Relaxed structures: P63/mmc WS2(0001) on P63mc GaN(0001)A

4 cells of WS2(0001) on 4 of GaN(0001)A, with [2-1-10] along [11-20]; the film is strained by +0.5% and +0.5% in the plane and +0.2% along its normal. The learned potential PET-MAD placed the film on the substrate, for up to three pairs of terminations. DFT then relaxed up to 6 Å on each side of the interface, with the rest of the substrate held and the rest of the film rigid, and the same atoms of each slab alone.

The interface (36 Ga, 36 N, 32 S and 16 W atoms), relaxed in r2SCAN+rVV10:
120
Lattice="6.3647 0 0 -3.1824 5.512 0 0 0 60.48" pbc="T T F"
N 1.593 0.886 7.4
N -0.026 3.689 7.402
N 3.21 3.69 7.4
Ga -1.589 4.594 7.944
Ga 0.217 1.96 8.007
Ga 2.969 1.961 8.006
Ga 1.592 4.343 8.007
N -0.011 1.831 9.94
N 3.195 1.831 9.939
N 1.592 4.606 9.939
N -1.59 4.594 9.963
Ga 1.593 0.893 10.575
Ga 4.774 0.918 10.573
Ga -0.022 3.688 10.574
Ga 3.207 3.688 10.574
N 1.591 0.919 12.523
N 4.774 0.919 12.523
N 0 3.675 12.523
N 3.182 3.675 12.523
Ga 0 1.837 13.162
Ga 3.182 1.837 13.162
Ga -1.591 4.593 13.162
Ga 1.591 4.593 13.162
N 0 1.837 15.114
N 3.182 1.837 15.114
N -1.591 4.593 15.114
N 1.591 4.593 15.114
Ga 1.591 0.919 15.753
Ga 4.774 0.919 15.753
Ga 0 3.675 15.753
Ga 3.182 3.675 15.753
N 1.591 0.919 17.706
N 4.774 0.919 17.706
N 0 3.675 17.706
N 3.182 3.675 17.706
Ga 0 1.837 18.345
Ga 3.182 1.837 18.345
Ga -1.591 4.593 18.345
Ga 1.591 4.593 18.345
N 0 1.837 20.297
N 3.182 1.837 20.297
N -1.591 4.593 20.297
N 1.591 4.593 20.297
Ga 1.591 0.919 20.936
Ga 4.774 0.919 20.936
Ga 0 3.675 20.936
Ga 3.182 3.675 20.936
N 1.591 0.919 22.888
N 4.774 0.919 22.888
N 0 3.675 22.888
N 3.182 3.675 22.888
Ga 0 1.837 23.527
Ga 3.182 1.837 23.527
Ga -1.591 4.593 23.527
Ga 1.591 4.593 23.527
N -1.591 4.593 25.447
N -0.014 1.827 25.499
N 3.197 1.829 25.5
N 1.593 4.61 25.499
Ga 1.592 0.902 26.086
Ga -0.013 3.682 26.082
Ga 3.197 3.682 26.086
Ga 4.774 0.918 26.184
N 1.592 0.879 28.014
N -0.029 3.692 28.006
N 3.217 3.693 28.013
N 4.774 0.919 28.315
Ga 0.1 1.895 28.7
Ga 3.082 1.895 28.702
Ga 1.592 4.478 28.7
Ga -1.584 4.589 28.797
N 1.583 2.761 29.995
S 6.357 0.006 31.415
S -1.616 2.813 31.39
S -0.059 5.508 31.392
S 1.576 2.766 31.606
W -0.096 1.832 33.033
W 3.237 1.809 33.034
W -1.614 4.608 33.013
W 1.55 4.681 33.032
S 1.573 2.768 34.521
S 3.137 0.006 34.611
S 6.348 0.011 34.594
S 4.747 2.796 34.612
S 1.571 0.931 37.753
S 4.754 0.931 37.753
S -0.02 3.687 37.753
S 3.163 3.687 37.753
W -0.02 1.849 39.312
W 3.163 1.849 39.312
W -1.611 4.605 39.312
W 1.571 4.605 39.312
S 1.571 0.931 40.87
S 4.754 0.931 40.87
S -0.02 3.687 40.87
S 3.162 3.687 40.87
S -0.019 1.849 43.977
S 3.163 1.849 43.977
S -1.611 4.605 43.977
S 1.572 4.605 43.977
W 1.572 0.93 45.536
W 4.754 0.93 45.536
W -0.019 3.687 45.536
W 3.163 3.687 45.536
S -0.019 1.849 47.094
S 3.163 1.849 47.094
S -1.611 4.605 47.094
S 1.572 4.605 47.094
S 1.572 0.93 50.145
S 4.754 0.93 50.145
S -0.02 3.687 50.145
S 3.163 3.687 50.145
W -0.02 1.848 51.703
W 3.162 1.848 51.703
W -1.611 4.604 51.703
W 1.571 4.604 51.703
S 1.573 0.929 53.26
S 4.755 0.929 53.26
S -0.018 3.686 53.26
S 3.164 3.686 53.26

The strained slab of P63/mmc WS2(0001) alone (32 S and 16 W atoms), relaxed in r2SCAN+rVV10:
48
Lattice="6.3647 0 0 -3.1824 5.512 0 0 0 35.84" pbc="T T F"
S 3.169 0.003 7.049
S 6.351 0.003 7.049
S 1.578 2.759 7.049
S 4.76 2.759 7.049
W -0.013 1.841 8.607
W 3.169 1.841 8.607
W -1.605 4.597 8.606
W 1.578 4.597 8.607
S 3.169 0.003 10.162
S 6.352 0.003 10.162
S 1.578 2.759 10.162
S 4.76 2.759 10.162
S 1.578 0.924 13.226
S 4.76 0.924 13.226
S -0.013 3.68 13.226
S 3.169 3.68 13.226
W -0.013 1.843 14.784
W 3.169 1.843 14.784
W -1.604 4.599 14.784
W 1.578 4.599 14.784
S 1.578 0.924 16.342
S 4.76 0.924 16.342
S -0.013 3.68 16.342
S 3.169 3.68 16.342
S -0.013 1.843 19.45
S 3.17 1.843 19.45
S -1.604 4.599 19.45
S 1.579 4.599 19.45
W 1.578 0.924 21.008
W 4.761 0.924 21.008
W -0.013 3.68 21.008
W 3.17 3.68 21.008
S -0.013 1.843 22.567
S 3.17 1.843 22.567
S -1.604 4.599 22.567
S 1.579 4.599 22.567
S 1.578 0.924 25.618
S 4.761 0.924 25.618
S -0.013 3.68 25.618
S 3.17 3.68 25.618
W -0.013 1.842 27.175
W 3.169 1.842 27.175
W -1.604 4.598 27.175
W 1.578 4.598 27.175
S 1.58 0.923 28.733
S 4.762 0.923 28.733
S -0.011 3.679 28.733
S 3.171 3.679 28.733

The interface (36 Ga, 36 N, 32 S and 16 W atoms), relaxed in r2SCAN+rVV10:
120
Lattice="6.3647 0 0 -3.1824 5.512 0 0 0 60.48" pbc="T T F"
Ga 3.207 3.675 6.595
N 3.183 3.672 8.528
N 1.587 0.918 8.675
N 4.774 0.918 8.674
N -0.002 3.671 8.675
Ga -0.001 1.836 9.068
Ga 3.182 1.805 9.12
Ga -1.565 4.608 9.121
Ga 1.565 4.607 9.118
N 0.001 1.837 11.132
N 3.183 1.847 11.128
N -1.599 4.588 11.129
N 1.6 4.588 11.127
Ga 1.589 0.92 11.701
Ga 4.778 0.92 11.7
Ga 0.001 3.671 11.7
Ga 3.183 3.675 11.725
N 1.591 0.919 13.684
N 4.774 0.919 13.684
N 0 3.675 13.684
N 3.182 3.675 13.684
Ga 0 1.837 14.323
Ga 3.182 1.837 14.323
Ga -1.591 4.593 14.323
Ga 1.591 4.593 14.323
N 0 1.837 16.275
N 3.182 1.837 16.275
N -1.591 4.593 16.275
N 1.591 4.593 16.275
Ga 1.591 0.919 16.914
Ga 4.774 0.919 16.914
Ga 0 3.675 16.914
Ga 3.182 3.675 16.914
N 1.591 0.919 18.867
N 4.774 0.919 18.867
N 0 3.675 18.867
N 3.182 3.675 18.867
Ga 0 1.837 19.506
Ga 3.182 1.837 19.506
Ga -1.591 4.593 19.506
Ga 1.591 4.593 19.506
N 0 1.837 21.458
N 3.182 1.837 21.458
N -1.591 4.593 21.458
N 1.591 4.593 21.458
Ga 1.591 0.919 22.097
Ga 4.774 0.919 22.097
Ga 0 3.675 22.097
Ga 3.182 3.675 22.097
N 1.591 0.919 24.05
N 4.774 0.919 24.05
N 0 3.675 24.05
N 3.182 3.675 24.05
Ga 0 1.837 24.689
Ga 3.182 1.837 24.689
Ga -1.591 4.593 24.689
Ga 1.591 4.593 24.689
N -0.005 1.839 26.648
N 3.185 1.839 26.648
N -1.593 4.588 26.648
N 1.59 4.593 26.622
Ga 1.59 0.918 27.201
Ga 4.772 0.884 27.309
Ga 0.028 3.691 27.309
Ga 3.151 3.691 27.311
N 1.59 0.917 29.24
N 4.772 0.918 29.244
N -0.002 3.674 29.245
N 3.178 3.675 29.245
Ga -0.035 1.856 29.585
Ga 3.216 1.859 29.583
Ga -1.594 4.551 29.583
S 1.586 4.59 32.193
S -0.007 1.835 32.252
S 3.18 1.835 32.252
S -1.596 4.586 32.252
W 1.587 0.915 33.795
W 4.77 0.889 33.789
W 0.018 3.683 33.789
W 3.154 3.684 33.789
S -0.007 1.835 35.342
S 3.18 1.835 35.341
S -1.596 4.586 35.341
S 1.586 4.59 35.362
S 1.585 2.75 38.528
S 4.767 2.75 38.528
S -0.007 5.506 38.528
S 3.176 5.506 38.528
W 1.585 0.913 40.087
W 4.767 0.913 40.087
W -0.007 3.669 40.087
W 3.176 3.669 40.087
S 1.585 2.75 41.645
S 4.767 2.75 41.645
S -0.007 5.506 41.645
S 3.176 5.506 41.645
S 1.585 0.913 44.753
S 4.767 0.913 44.753
S -0.006 3.669 44.753
S 3.176 3.669 44.753
W 1.585 2.75 46.311
W 4.767 2.75 46.311
W -0.006 5.506 46.311
W 3.176 5.506 46.311
S 1.585 0.913 47.869
S 4.767 0.913 47.869
S -0.006 3.669 47.869
S 3.176 3.669 47.869
S 1.585 2.75 50.92
S 4.767 2.75 50.92
S -0.006 5.506 50.92
S 3.176 5.506 50.92
W 1.584 0.912 52.478
W 4.767 0.912 52.478
W -0.007 3.668 52.478
W 3.176 3.668 52.478
S 1.586 2.749 54.035
S 4.769 2.749 54.035
S -0.005 5.505 54.035
S 3.177 5.505 54.035
